Relaxed structures from a DFT study of these cases, among others:
- the reaction Sc(CH3)2* + F* + CH4(g) → Sc(CH3)3* + HF(g) at a top Sc atom (originally bonded to 6 F) on ScF3(100) at its sixfold site
- the reaction Sc(CH3)3* → Sc vacancy + Sc(CH3)3(g) at a top Sc atom (originally bonded to 6 F) on ScF3(100) at its sixfold site
- the reaction Sc* + 3 F* → Sc vacancy + ScF3(g) at a top Sc atom (originally bonded to 6 F) on ScF3(100) at its sixfold site
- the reaction Sc* + 3 F* + 3 CH4(g) → Sc vacancy + Sc(CH3)3(g) + 3 HF(g) at a top Sc atom (originally bonded to 6 F) on ScF3(100) at its sixfold site
- the etch reaction ScF3(s) + 3 CH4(g) → Sc(CH3)3(g) + 3 HF(g) of bulk ScF3 (Pm-3m)
- the reaction Sc(CH3)2* + F* + Al(CH3)3(g) → Sc(CH3)3* + AlF(CH3)2(g) at a top Sc atom (originally bonded to 6 F) on ScF3(100) at its sixfold site
- the reaction Sc* + 3 F* + 3 Al(CH3)3(g) → Sc vacancy + Sc(CH3)3(g) + 3 AlF(CH3)2(g) at a top Sc atom (originally bonded to 6 F) on ScF3(100) at its sixfold site
- a top Sc atom (originally bonded to 6 F) carrying 2 CH3 (the surface has 2 F fewer) on ScF3(100) at its sixfold site

They can include metastable forms and reference structures, such as a clean host or a free molecule. Learned potentials proposed many of the starting structures, and made any amorphous part.

A slab (C3F87H9Sc30), relaxed in r2SCAN+rVV10 with the first 35 atoms held:
129
Lattice="12.7155 0 0 0 12.7155 0 0 0 32.5" pbc="T T F"
F 8.837 1.39 6.002
F 1.21 3.934 6.002
F 6.298 6.477 6
F 11.379 9.02 6.001
F 3.749 11.561 6.002
Sc 8.912 1.263 7.825
Sc 1.282 3.806 7.824
Sc 6.368 6.349 7.822
Sc 11.455 8.892 7.823
Sc 3.825 11.435 7.824
F 10.866 0.598 7.906
F 0.639 1.844 7.917
F 3.237 3.141 7.907
F 5.725 4.387 7.915
F 8.323 5.684 7.906
F 10.812 6.931 7.918
F 0.694 8.227 7.903
F 3.183 9.474 7.919
F 5.78 10.771 7.904
F 8.268 12.017 7.918
F 4.487 0.663 8.087
F 6.963 1.904 8.101
F 9.573 3.205 8.089
F 12.049 4.447 8.099
F 1.943 5.748 8.091
F 4.419 6.989 8.096
F 7.029 8.292 8.088
F 9.506 9.533 8.1
F 12.117 10.835 8.087
F 1.877 12.076 8.102
Sc 0.005 0.001 8.293
Sc 5.091 2.544 8.293
Sc 10.177 5.087 8.293
Sc 2.548 7.63 8.292
Sc 7.634 10.173 8.293
F 9.003 1.137 9.968
F 1.345 3.635 9.967
F 6.422 6.241 9.975
F 11.469 8.802 9.967
F 3.822 11.311 9.973
F 12.658 0.133 10.229
F 4.973 2.735 10.195
F 10.089 5.213 10.204
F 2.553 7.81 10.201
F 7.636 10.281 10.214
F 1.952 5.711 11.845
F 4.45 0.643 11.917
Sc 8.893 1.26 11.915
F 6.985 1.904 11.868
Sc 1.286 3.803 11.917
Sc 6.375 6.341 11.928
Sc 11.456 8.893 11.919
Sc 3.804 11.433 11.934
F 9.553 3.169 12.028
F 12.078 4.438 11.954
F 4.473 7.008 12.042
F 7.033 8.25 12.001
F 12.07 10.813 12.012
F 0.648 8.235 12.086
F 5.71 10.781 12.079
F 1.888 12.072 12.095
Sc 5.096 2.527 12.239
F 5.717 4.453 12.194
F 8.267 5.692 12.187
F 10.808 6.995 12.17
F 9.543 9.533 12.159
F 8.265 12.075 12.215
F 10.785 0.637 12.255
F 0.635 1.912 12.29
F 3.174 3.15 12.26
Sc 10.188 5.075 12.26
Sc 2.554 7.601 12.252
F 3.165 9.532 12.283
Sc 7.617 10.161 12.28
Sc 12.7 12.709 12.335
F 1.197 4.147 13.935
F 8.684 1.429 13.973
F 6.364 6.472 14.006
F 11.618 8.927 13.968
F 3.916 11.691 13.958
F 5.349 2.412 14.178
F 10.234 5.047 14.22
F 2.515 7.263 14.195
F 7.408 10.1 14.236
F 12.686 12.55 14.301
F 3.503 9.461 15.475
H 1.234 1.53 15.68
F 3.267 3.371 15.729
F 9.615 9.498 15.745
H 1.702 11.817 15.696
Sc 8.796 1.283 15.88
Sc 1.418 4.144 15.858
Sc 6.435 6.349 15.921
Sc 11.477 8.806 15.875
Sc 4.117 11.34 15.87
F 8.105 12.139 16.013
F 4.632 0.559 16.094
F 9.691 3.051 16.127
F 12.245 4.777 16.117
F 0.671 8.251 16.053
F 10.584 0.464 16.162
H 12.327 2.206 16.221
F 5.813 4.487 16.184
F 8.282 5.66 16.173
Sc 5.069 2.558 16.29
F 4.593 6.981 16.288
F 10.753 7.05 16.34
Sc 2.683 7.766 16.274
C 0.679 2.106 16.424
Sc 10.237 5.038 16.365
F 7.118 8.163 16.351
Sc 7.767 10.124 16.358
F 7.067 2.001 16.477
F 11.961 10.592 16.55
F 5.808 10.656 16.634
Sc 12.467 12.563 16.639
F 2.091 5.836 16.666
C 2.099 11.74 16.718
H 1.718 10.895 17.287
H 2.164 12.678 17.266
H 0.919 1.878 17.464
F 2.719 8.515 17.955
F 4.597 2.595 18.065
F 8.347 10.204 18.097
F 10.23 4.875 18.19
C 12.108 0.082 18.755
H 11.71 1.069 19.018
H 11.354 12.056 19.05
H 0.276 12.625 19.379

A slab (C3F87H9Sc30), relaxed in r2SCAN+rVV10 with the first 35 atoms held:
129
Lattice="12.7155 0 0 0 12.7155 0 0 0 32.5" pbc="T T F"
F 8.837 1.39 6.002
F 1.21 3.934 6.002
F 6.298 6.477 6
F 11.379 9.02 6.001
F 3.749 11.561 6.002
Sc 8.912 1.263 7.825
Sc 1.282 3.806 7.824
Sc 6.368 6.349 7.822
Sc 11.455 8.892 7.823
Sc 3.825 11.435 7.824
F 10.866 0.598 7.906
F 0.639 1.844 7.917
F 3.237 3.141 7.907
F 5.725 4.387 7.915
F 8.323 5.684 7.906
F 10.812 6.931 7.918
F 0.694 8.227 7.903
F 3.183 9.474 7.919
F 5.78 10.771 7.904
F 8.268 12.017 7.918
F 4.487 0.663 8.087
F 6.963 1.904 8.101
F 9.573 3.205 8.089
F 12.049 4.447 8.099
F 1.943 5.748 8.091
F 4.419 6.989 8.096
F 7.029 8.292 8.088
F 9.506 9.533 8.1
F 12.117 10.835 8.087
F 1.877 12.076 8.102
Sc 0.005 0.001 8.293
Sc 5.091 2.544 8.293
Sc 10.177 5.087 8.293
Sc 2.548 7.63 8.292
Sc 7.634 10.173 8.293
F 8.996 1.153 9.968
F 1.32 3.653 9.974
F 6.393 6.254 9.977
F 11.46 8.828 9.967
F 3.807 11.316 9.971
F 12.671 0.109 10.232
F 5 2.731 10.196
F 10.117 5.177 10.206
F 2.575 7.794 10.203
F 7.653 10.263 10.213
F 4.502 0.629 11.909
Sc 8.9 1.262 11.916
F 7.01 1.96 11.904
Sc 1.285 3.805 11.93
F 1.988 5.701 11.874
Sc 6.367 6.344 11.932
Sc 11.453 8.894 11.92
Sc 3.809 11.435 11.93
F 12.094 4.493 12.032
F 0.634 8.199 12.047
F 7.071 8.238 12.019
F 5.697 10.733 12.04
F 9.603 3.154 12.069
F 8.243 5.639 12.122
F 10.752 7.014 12.124
F 4.483 7.054 12.093
F 12.113 10.796 12.06
F 1.911 12.119 12.126
F 10.777 0.589 12.232
Sc 5.097 2.529 12.24
F 3.162 3.1 12.217
F 5.662 4.474 12.204
F 9.558 9.58 12.191
F 8.219 12.09 12.185
F 0.588 1.927 12.278
Sc 10.177 5.085 12.262
Sc 2.547 7.609 12.256
F 3.123 9.552 12.283
Sc 7.616 10.164 12.277
Sc 12.705 12.711 12.347
F 8.724 1.377 13.977
F 1.278 4.075 13.957
F 6.43 6.445 14.012
F 11.647 8.84 13.97
F 3.976 11.685 13.951
F 5.311 2.418 14.187
F 10.13 5.164 14.22
F 2.463 7.303 14.205
F 7.374 10.147 14.231
F 12.678 12.6 14.315
F 3.566 9.454 15.478
H 0.541 1.81 15.602
F 9.582 9.434 15.66
H 1.86 12.354 15.734
F 3.25 3.375 15.802
Sc 8.811 1.306 15.889
Sc 1.404 4.165 15.894
F 12.215 4.786 15.944
Sc 6.433 6.352 15.929
Sc 11.467 8.83 15.877
Sc 4.136 11.344 15.864
F 8.208 12.129 16.028
F 4.607 0.571 16.116
F 9.6 3.128 16.052
F 0.687 8.368 16.111
F 5.849 4.472 16.167
F 10.628 0.619 16.307
Sc 5.068 2.561 16.304
F 8.285 5.736 16.308
F 4.564 6.926 16.252
Sc 2.686 7.788 16.278
F 7.045 8.199 16.328
Sc 7.78 10.128 16.34
Sc 10.237 5.072 16.353
F 10.798 7.075 16.423
F 7.056 1.958 16.47
F 11.855 10.668 16.479
C 0.64 2.19 16.627
C 2.099 11.797 16.648
F 2.023 5.882 16.681
F 5.844 10.726 16.655
Sc 12.479 12.596 16.704
H 1.568 10.854 16.768
H 1.422 1.716 17.218
H 12.411 2.342 17.15
H 2.162 12.4 17.553
F 2.81 8.524 17.959
F 4.662 2.611 18.094
F 8.429 10.139 18.059
F 10.402 4.755 18.151
C 12.279 12.525 18.849
H 11.217 12.428 19.108
H 0.07 11.633 19.24
H 12.672 0.676 19.388

A slab (C3F87H9Sc30), relaxed in r2SCAN+rVV10 with the first 35 atoms held:
129
Lattice="12.7155 0 0 0 12.7155 0 0 0 32.5" pbc="T T F"
F 8.837 1.39 6.002
F 1.21 3.934 6.002
F 6.298 6.477 6
F 11.379 9.02 6.001
F 3.749 11.561 6.002
Sc 8.912 1.263 7.825
Sc 1.282 3.806 7.824
Sc 6.368 6.349 7.822
Sc 11.455 8.892 7.823
Sc 3.825 11.435 7.824
F 10.866 0.598 7.906
F 0.639 1.844 7.917
F 3.237 3.141 7.907
F 5.725 4.387 7.915
F 8.323 5.684 7.906
F 10.812 6.931 7.918
F 0.694 8.227 7.903
F 3.183 9.474 7.919
F 5.78 10.771 7.904
F 8.268 12.017 7.918
F 4.487 0.663 8.087
F 6.963 1.904 8.101
F 9.573 3.205 8.089
F 12.049 4.447 8.099
F 1.943 5.748 8.091
F 4.419 6.989 8.096
F 7.029 8.292 8.088
F 9.506 9.533 8.1
F 12.117 10.835 8.087
F 1.877 12.076 8.102
Sc 0.005 0.001 8.293
Sc 5.091 2.544 8.293
Sc 10.177 5.087 8.293
Sc 2.548 7.63 8.292
Sc 7.634 10.173 8.293
F 9.016 1.201 9.967
F 1.351 3.662 9.97
F 6.448 6.27 9.977
F 11.484 8.854 9.97
F 3.82 11.352 9.974
F 12.664 0.113 10.232
F 4.95 2.678 10.2
F 10.068 5.134 10.213
F 2.539 7.787 10.197
F 7.625 10.21 10.21
Sc 8.896 1.271 11.916
F 6.993 1.94 11.88
Sc 1.287 3.817 11.916
F 1.959 5.714 11.899
Sc 6.376 6.352 11.932
Sc 11.461 8.909 11.932
Sc 3.809 11.439 11.935
F 4.469 0.642 12.032
F 12.084 4.46 11.978
F 4.48 7.031 12.007
F 5.713 10.782 12.037
F 5.7 4.466 12.121
F 10.787 7.009 12.059
F 0.652 8.237 12.082
F 7.046 8.249 12.085
F 12.093 10.826 12.091
F 1.904 12.104 12.124
F 8.261 12.073 12.072
F 10.788 0.645 12.244
F 0.629 1.935 12.243
F 9.558 3.172 12.183
F 8.263 5.689 12.222
Sc 2.558 7.616 12.246
F 3.156 9.543 12.225
F 9.549 9.562 12.168
Sc 12.709 0.018 12.344
Sc 5.1 2.545 12.251
F 3.171 3.158 12.27
Sc 10.191 5.099 12.28
Sc 7.622 10.174 12.273
F 8.605 1.188 13.957
F 1.187 4.09 13.97
F 6.282 6.385 14.015
F 11.589 8.835 13.964
F 3.921 11.507 13.975
F 5.356 2.538 14.196
F 10.338 5.26 14.237
F 2.588 7.348 14.188
F 7.384 10.211 14.229
F 12.709 12.698 14.314
F 9.467 9.128 15.596
F 9.459 3.123 15.716
H 1.795 12.065 15.694
F 3.189 3.177 15.842
F 3.413 9.458 15.79
H 12.365 10.851 15.774
F 4.786 0.514 15.935
Sc 8.803 1.253 15.862
Sc 1.331 3.906 15.873
Sc 6.366 6.305 15.932
Sc 11.377 8.582 15.883
Sc 4.154 11.324 15.899
F 0.612 8.1 15.985
F 8.363 12.035 16.094
F 0.727 2.048 16.228
F 12.157 4.428 16.22
F 8.249 5.711 16.16
F 10.687 0.802 16.282
Sc 5.091 2.494 16.313
F 5.794 4.434 16.291
F 4.503 6.869 16.311
Sc 2.59 7.648 16.304
F 6.943 8.158 16.322
Sc 7.795 10.041 16.326
Sc 10.157 4.935 16.36
F 7.08 1.91 16.523
F 1.981 5.66 16.467
Sc 12.609 0.243 16.668
F 10.802 6.856 16.659
C 11.838 10.602 16.704
F 5.881 10.707 16.661
C 2.204 12.044 16.713
H 10.895 11.125 16.857
H 2.357 0.307 17.168
H 1.768 11.293 17.367
H 12.472 10.541 17.587
F 8.489 10.013 18.028
F 4.597 2.378 18.078
F 9.976 4.399 18.106
F 2.503 8.121 18.077
C 12.427 0.648 18.776
H 12.006 1.653 18.908
H 0.663 0.619 19.318
H 11.746 12.663 19.272

A slab (C3F87H9Sc30), relaxed in r2SCAN+rVV10 with the first 35 atoms held:
129
Lattice="12.7155 0 0 0 12.7155 0 0 0 32.5" pbc="T T F"
F 8.837 1.39 6.002
F 1.21 3.934 6.002
F 6.298 6.477 6
F 11.379 9.02 6.001
F 3.749 11.561 6.002
Sc 8.912 1.263 7.825
Sc 1.282 3.806 7.824
Sc 6.368 6.349 7.822
Sc 11.455 8.892 7.823
Sc 3.825 11.435 7.824
F 10.866 0.598 7.906
F 0.639 1.844 7.917
F 3.237 3.141 7.907
F 5.725 4.387 7.915
F 8.323 5.684 7.906
F 10.812 6.931 7.918
F 0.694 8.227 7.903
F 3.183 9.474 7.919
F 5.78 10.771 7.904
F 8.268 12.017 7.918
F 4.487 0.663 8.087
F 6.963 1.904 8.101
F 9.573 3.205 8.089
F 12.049 4.447 8.099
F 1.943 5.748 8.091
F 4.419 6.989 8.096
F 7.029 8.292 8.088
F 9.506 9.533 8.1
F 12.117 10.835 8.087
F 1.877 12.076 8.102
Sc 0.005 0.001 8.293
Sc 5.091 2.544 8.293
Sc 10.177 5.087 8.293
Sc 2.548 7.63 8.292
Sc 7.634 10.173 8.293
F 9.008 1.202 9.968
F 1.339 3.662 9.971
F 6.443 6.258 9.977
F 11.483 8.854 9.971
F 3.814 11.341 9.971
F 12.669 0.114 10.232
F 4.969 2.69 10.201
F 10.075 5.131 10.215
F 2.539 7.799 10.196
F 7.63 10.212 10.209
Sc 8.897 1.268 11.918
F 6.996 1.945 11.909
Sc 1.286 3.818 11.917
F 1.959 5.715 11.887
Sc 6.372 6.349 11.931
Sc 11.459 8.908 11.934
Sc 3.81 11.437 11.929
F 4.473 0.639 11.996
F 12.086 4.465 12.002
F 4.478 7.035 12.001
F 5.709 10.769 12.026
F 10.779 7.009 12.059
F 0.649 8.232 12.082
F 7.051 8.244 12.069
F 12.097 10.823 12.093
F 1.907 12.106 12.125
F 8.252 12.073 12.075
F 10.79 0.636 12.234
F 9.563 3.169 12.182
F 5.694 4.465 12.152
F 8.257 5.679 12.217
Sc 2.556 7.616 12.245
F 3.151 9.546 12.246
F 9.55 9.568 12.171
Sc 12.712 0.017 12.343
F 0.624 1.937 12.251
Sc 5.095 2.54 12.253
F 3.168 3.151 12.25
Sc 10.186 5.098 12.283
Sc 7.619 10.171 12.271
F 8.636 1.179 13.961
F 1.225 4.096 13.975
F 6.282 6.411 14.012
F 11.588 8.832 13.965
F 3.951 11.547 13.969
F 5.291 2.495 14.205
F 10.315 5.266 14.241
F 2.587 7.332 14.185
F 7.365 10.2 14.226
F 12.701 12.689 14.313
F 9.471 9.163 15.585
F 9.513 3.099 15.718
H 11.914 10.971 15.701
F 3.412 9.447 15.759
H 1.62 11.579 15.784
Sc 8.801 1.247 15.869
F 3.137 3.091 15.929
Sc 1.313 3.906 15.88
Sc 6.356 6.304 15.927
Sc 11.368 8.577 15.886
Sc 4.151 11.312 15.886
F 4.809 0.491 16.025
F 0.6 8.076 15.974
F 8.302 12.045 16.088
F 0.605 2.074 16.176
F 5.742 4.438 16.231
F 12.162 4.499 16.217
F 8.222 5.663 16.171
F 10.654 0.742 16.348
Sc 5.085 2.488 16.336
F 4.506 6.89 16.328
Sc 2.585 7.645 16.298
F 6.97 8.143 16.322
Sc 7.787 10.041 16.323
Sc 10.146 4.933 16.364
F 7.089 1.953 16.497
F 2.01 5.649 16.467
Sc 12.599 0.227 16.648
H 2.284 0.385 16.587
C 2.167 12.017 16.626
F 10.747 6.869 16.665
C 11.793 10.595 16.726
F 5.859 10.663 16.663
H 12.711 10.518 17.305
H 10.937 11.003 17.262
H 1.896 11.626 17.605
F 8.482 10.025 18.026
F 4.709 2.449 18.13
F 9.986 4.385 18.108
F 2.483 8.153 18.061
C 12.62 0.64 18.765
H 11.863 1.401 18.993
H 0.872 1.039 19.092
H 12.401 12.482 19.39

A slab (C3F87H9Sc30), relaxed in r2SCAN+rVV10 with the first 35 atoms held:
129
Lattice="12.7155 0 0 0 12.7155 0 0 0 32.5" pbc="T T F"
F 8.837 1.39 6.002
F 1.21 3.934 6.002
F 6.298 6.477 6
F 11.379 9.02 6.001
F 3.749 11.561 6.002
Sc 8.912 1.263 7.825
Sc 1.282 3.806 7.824
Sc 6.368 6.349 7.822
Sc 11.455 8.892 7.823
Sc 3.825 11.435 7.824
F 10.866 0.598 7.906
F 0.639 1.844 7.917
F 3.237 3.141 7.907
F 5.725 4.387 7.915
F 8.323 5.684 7.906
F 10.812 6.931 7.918
F 0.694 8.227 7.903
F 3.183 9.474 7.919
F 5.78 10.771 7.904
F 8.268 12.017 7.918
F 4.487 0.663 8.087
F 6.963 1.904 8.101
F 9.573 3.205 8.089
F 12.049 4.447 8.099
F 1.943 5.748 8.091
F 4.419 6.989 8.096
F 7.029 8.292 8.088
F 9.506 9.533 8.1
F 12.117 10.835 8.087
F 1.877 12.076 8.102
Sc 0.005 0.001 8.293
Sc 5.091 2.544 8.293
Sc 10.177 5.087 8.293
Sc 2.548 7.63 8.292
Sc 7.634 10.173 8.293
F 8.994 1.076 9.97
F 1.369 3.64 9.979
F 6.455 6.221 9.985
F 11.512 8.8 9.976
F 3.859 11.301 9.964
F 12.651 0.162 10.223
F 4.971 2.737 10.203
F 10.003 5.287 10.184
F 2.502 7.792 10.206
F 7.598 10.341 10.206
F 9.505 3.197 11.775
F 4.416 0.654 11.937
Sc 8.907 1.279 11.916
F 6.97 1.859 11.871
Sc 1.275 3.787 11.934
F 12.055 4.398 11.852
F 1.909 5.707 11.923
Sc 6.381 6.353 11.936
Sc 11.46 8.889 11.949
F 12.045 10.828 11.932
Sc 3.814 11.429 11.912
F 4.46 6.962 11.981
F 6.987 8.277 11.964
F 9.52 9.489 12.046
F 1.891 12.03 12.028
F 10.886 6.949 12.086
F 5.729 10.833 12.129
Sc 5.1 2.53 12.249
F 5.769 4.445 12.229
Sc 10.186 5.063 12.191
F 0.665 8.274 12.193
F 10.809 0.679 12.304
F 0.677 1.877 12.286
F 3.184 3.189 12.299
F 8.287 5.751 12.296
Sc 2.557 7.597 12.257
F 3.222 9.517 12.268
Sc 7.637 10.176 12.254
F 8.311 12.086 12.275
Sc 12.711 12.683 12.317
F 8.729 1.665 13.954
F 0.984 4.072 13.954
F 6.278 6.567 14.016
F 11.466 9.121 13.971
F 3.855 11.678 13.961
F 10.164 4.459 14.095
F 5.375 2.362 14.194
F 2.602 7.286 14.199
F 7.52 10.046 14.208
F 0.08 12.448 14.279
F 10.526 6.844 14.726
F 3.201 3.436 15.472
H 0.821 1.534 15.611
H 11.218 1.166 15.723
F 3.245 9.522 15.662
Sc 11.265 8.441 15.823
F 7.931 12.285 15.829
Sc 8.61 1.492 15.878
Sc 1.326 4.033 15.875
Sc 10.183 5.261 15.947
Sc 6.316 6.461 15.929
F 0.476 7.863 15.882
Sc 3.87 11.415 15.859
H 10.418 12.249 15.939
F 9.506 9.392 16.034
F 5.76 4.559 16.138
F 4.337 0.63 16.175
F 12.076 4.607 16.183
F 8.234 5.838 16.159
C 10.576 0.537 16.341
Sc 4.917 2.64 16.26
F 4.471 7.027 16.349
Sc 2.495 7.692 16.289
Sc 7.659 10.264 16.309
F 9.41 3.355 16.366
F 6.944 8.291 16.386
F 12.059 10.266 16.382
F 5.645 10.77 16.368
F 2.024 11.773 16.451
C 0.917 1.968 16.616
F 6.847 2.034 16.643
Sc 0.032 12.152 16.567
F 2.02 5.717 16.659
F 10.743 6.873 17.106
H 1.764 1.559 17.167
H 12.709 1.954 17.193
H 10.79 0.566 17.412
F 4.26 2.845 17.966
F 2.371 8.367 17.993
F 7.989 10.562 18.089
C 12.658 12.09 18.728
H 0.714 11.362 19.016
H 11.704 11.696 19.098
H 0.156 0.304 19.265
